Relaxed structures: P4/nmm BiOI(001) on I-42d CuInSe2(110)

6 cells of BiOI(001) on 2 of CuInSe2(110), with [100] along [1-10]; the film is strained by +2.4% and −3.1% in the plane and +1.2% along its normal. The learned potential PET-MAD placed the film on the substrate, for up to three pairs of terminations. DFT then relaxed up to 6 Å on each side of the interface, with the rest of the substrate held and the rest of the film rigid, and the same atoms of each slab alone.

The interface (24 Bi, 22 Cu, 24 I, 22 In, 24 O and 44 Se atoms), relaxed in r2SCAN+rVV10:
160
Lattice="4.7131 6.689 0 -9.4933 6.689 0 0 0 53.76" pbc="T T F"
Se -6.941 7.616 7.306
Se 0.162 7.616 7.306
Se -2.388 4.078 7.472
Se -4.778 10.767 7.472
In -9.012 6.515 8.177
In -1.908 6.515 8.177
Cu -6.826 9.763 8.194
Cu 0.277 9.763 8.194
Cu -6.184 6.815 9.415
Cu 0.919 6.815 9.415
Se -5.91 4.343 9.518
Se 1.193 4.343 9.518
In -1.187 3.265 9.619
In -3.577 9.954 9.619
Se -3.761 7.378 9.75
Se 3.342 7.378 9.75
Se -7.209 7.451 11.518
Se -0.106 7.451 11.518
In -4.744 3.377 11.642
In 2.359 3.377 11.642
Cu -2.399 6.683 11.625
Cu 4.705 6.683 11.625
Se -2.302 4.273 11.776
Se -4.692 10.962 11.776
Se -1.115 0.937 13.566
Se -3.506 7.626 13.566
Cu -1.195 3.345 13.69
In -5.942 6.689 13.69
In 1.161 6.689 13.69
Cu -3.585 10.034 13.69
Se 1.099 4.08 13.813
Se -1.291 10.769 13.813
Se -2.453 4.08 15.612
Se -4.843 10.769 15.612
In 0 0 15.736
Cu -4.747 3.344 15.736
Cu 2.357 3.344 15.736
In -2.39 6.689 15.736
Se -7.057 7.626 15.859
Se 0.046 7.626 15.859
Se -5.862 4.282 17.658
Se 1.241 4.282 17.658
In -1.195 3.345 17.781
Cu -5.942 6.689 17.781
Cu 1.161 6.689 17.781
In -3.585 10.034 17.781
Se -3.648 7.424 17.905
Se 3.455 7.424 17.905
Se -7.199 7.424 19.703
Se -0.096 7.424 19.703
Cu 0 0 19.827
In -4.747 3.344 19.827
In 2.357 3.344 19.827
Cu -2.39 6.689 19.827
Se -2.31 4.282 19.951
Se -4.701 10.971 19.951
Se -1.115 0.937 21.749
Se -3.506 7.626 21.749
Cu -1.195 3.345 21.873
In -5.942 6.689 21.873
In 1.161 6.689 21.873
Cu -3.585 10.034 21.873
Se 1.099 4.08 21.996
Se -1.291 10.769 21.996
Se -2.474 4.092 23.764
Se -4.819 10.746 23.794
In -2.428 6.695 23.929
Cu -7.111 10.015 23.9
In -4.772 13.351 23.893
Cu -4.773 3.389 23.964
Se -0.001 7.661 24.015
Se -7.055 7.612 24.057
Se 1.248 4.395 25.738
In -1.119 3.358 25.873
Se -5.866 4.378 25.877
Cu 1.001 6.818 26.036
Se 3.367 7.452 25.977
In -3.55 10.049 25.983
Se -3.713 7.437 26.094
Cu -6.085 6.817 26.152
Cu -9.219 6.542 27.387
Cu -2.016 6.459 27.384
In 0.306 9.626 27.452
In -6.944 9.781 27.532
Se -2.23 4.194 28.053
Se 0.028 7.238 28.145
Se -4.742 10.996 28.09
Se -7.216 7.377 28.16
I 1.162 4.183 30.911
I 3.513 7.526 30.969
I -4.394 3.103 31.073
I -2.052 6.425 31.099
I -5.146 8.632 31.093
I -2.802 11.965 31.111
Bi -1.608 3.63 32.881
Bi -4.775 5.869 32.896
Bi 0.75 6.975 32.882
Bi -7.946 8.093 32.877
Bi -2.43 9.211 32.896
Bi -5.586 11.442 32.877
O -0.03 2.519 34.138
O -0.419 5.293 34.054
O 2.321 5.865 34.137
O -3.599 7.534 34.102
O 1.929 8.646 34.054
O -6.774 9.773 34.061
O -1.239 10.875 34.099
O -4.415 13.113 34.065
O -3.177 4.733 34.151
O -6.373 6.987 34.154
O -0.818 8.079 34.151
O -4.013 10.329 34.153
Bi 1.149 4.193 35.331
Bi -2.015 6.422 35.331
Bi 3.506 7.537 35.331
Bi -5.179 8.652 35.331
Bi 0.342 9.767 35.331
Bi -2.823 11.997 35.331
I -1.611 3.628 37.181
I -4.776 5.857 37.181
I 0.745 6.972 37.181
I -7.94 8.087 37.181
I -2.419 9.202 37.181
I -5.584 11.432 37.181
I 1.149 4.187 40.373
I -2.015 6.417 40.373
I 3.506 7.532 40.373
I -5.179 8.647 40.373
I 0.342 9.761 40.373
I -2.823 11.991 40.373
Bi -1.616 3.631 42.222
Bi -4.781 5.861 42.222
Bi 0.74 6.976 42.222
Bi -7.945 8.091 42.222
Bi -2.424 9.206 42.222
Bi -5.589 11.435 42.222
O -0.436 5.301 43.416
O -3.601 7.531 43.416
O 1.92 8.646 43.416
O -6.765 9.761 43.416
O -1.244 10.876 43.416
O -4.409 13.105 43.416
O -0.032 2.514 43.482
O -3.197 4.744 43.482
O 2.324 5.859 43.482
O -6.361 6.974 43.482
O -0.84 8.088 43.482
O -4.005 10.318 43.482
Bi 1.147 4.192 44.672
Bi -2.018 6.421 44.672
Bi 3.503 7.536 44.672
Bi -5.182 8.651 44.672
Bi 0.339 9.766 44.672
Bi -2.825 11.996 44.672
I -1.61 3.626 46.538
I -4.774 5.855 46.538
I 0.747 6.97 46.538
I -7.938 8.085 46.538
I -2.417 9.2 46.538
I -5.582 11.43 46.538

The strained slab of P4/nmm BiOI(001) alone (24 Bi, 24 I and 24 O atoms), relaxed in r2SCAN+rVV10:
72
Lattice="4.7131 6.689 0 -9.4933 6.689 0 0 0 28.8" pbc="T T F"
I -1.201 0.851 6.641
I -4.369 3.079 6.642
I 1.156 4.191 6.641
I -7.532 5.31 6.641
I -2.008 6.419 6.642
I -5.172 8.651 6.639
Bi -1.61 3.643 8.506
Bi -4.775 5.873 8.506
Bi 0.746 6.988 8.506
Bi -7.938 8.104 8.506
Bi -2.418 9.219 8.505
Bi -5.583 11.446 8.504
O -2.788 1.966 9.696
O -5.952 4.196 9.697
O -0.432 5.31 9.695
O -9.117 6.425 9.693
O -3.596 7.541 9.695
O -6.76 9.77 9.695
O -0.029 2.524 9.763
O -3.193 4.753 9.763
O 2.328 5.868 9.763
O -6.357 6.984 9.764
O -0.837 8.099 9.762
O -4.001 10.327 9.763
Bi -1.206 0.856 10.955
Bi -4.37 3.086 10.955
Bi 1.151 4.201 10.955
Bi -7.535 5.316 10.955
Bi -2.013 6.431 10.955
Bi -5.178 8.66 10.955
I -1.61 3.636 12.805
I -4.774 5.865 12.805
I 0.747 6.98 12.805
I -7.939 8.095 12.805
I -2.418 9.21 12.805
I -5.582 11.44 12.805
I -1.206 0.851 15.996
I -4.37 3.08 15.996
I 1.151 4.195 15.996
I -7.535 5.31 15.996
I -2.014 6.425 15.996
I -5.178 8.655 15.996
Bi -1.615 3.64 17.846
Bi -4.779 5.869 17.846
Bi 0.742 6.984 17.846
Bi -7.944 8.099 17.846
Bi -2.423 9.214 17.846
Bi -5.587 11.443 17.846
O -0.435 5.31 19.04
O -3.599 7.539 19.04
O 1.922 8.654 19.04
O -6.764 9.769 19.04
O -1.243 10.884 19.04
O -4.407 13.113 19.04
O -0.031 2.522 19.106
O -3.195 4.752 19.106
O 2.326 5.867 19.106
O -6.36 6.982 19.106
O -0.839 8.097 19.106
O -4.003 10.326 19.106
Bi -1.208 0.855 20.296
Bi -4.373 3.085 20.296
Bi 1.148 4.2 20.296
Bi -7.537 5.315 20.296
Bi -2.016 6.43 20.296
Bi -5.181 8.659 20.296
I -1.608 3.634 22.161
I -4.773 5.863 22.161
I 0.748 6.978 22.161
I -7.937 8.093 22.161
I -2.416 9.208 22.161
I -5.58 11.438 22.161
